Relaxed crystal structures

Au3Al2 (Pnma), relaxed in r2SCAN:
{"group": "Pnma", "cell": {"a": 11.222, "b": 3.517, "c": 8.829}, "sites": [["Au", "4c", 0.012, 0.25, 0.1277], ["Au", "4c", 0.2238, 0.25, 0.8506], ["Au", "4c", 0.3687, 0.25, 0.1134], ["Al", "4c", 0.3137, 0.25, 0.5723], ["Al", "4c", 0.4574, 0.25, 0.8471]]}

CaAu6Al4 (P-6m2), relaxed in r2SCAN:
{"group": "P-6m2", "cell": {"a": 7.391, "c": 4.211}, "sites": [["Ca", "1a", 0, 0, 0], ["Au", "3j", 0.5338, 0.4662, 0], ["Au", "3k", 0.1946, 0.8054, 0.5], ["Al", "1c", "1/3", "2/3", 0], ["Al", "3k", 0.8004, 0.1996, 0.5]]}

Au2Al2Sn (P-3m1), relaxed in r2SCAN:
{"group": "P-3m1", "cell": {"a": 4.246, "c": 6.539}, "sites": [["Sn", "1a", 0, 0, 0], ["Au", "2d", "1/3", "2/3", 0.2461], ["Al", "2d", "1/3", "2/3", 0.6372]]}

NdAu2Al3 (P6/mmm), relaxed in r2SCAN:
{"group": "P6/mmm", "cell": {"a": 5.584, "c": 4.254}, "sites": [["Nd", "1a", 0, 0, 0], ["Au", "2c", "1/3", "2/3", 0], ["Al", "3g", 0.5, 0, 0.5]]}
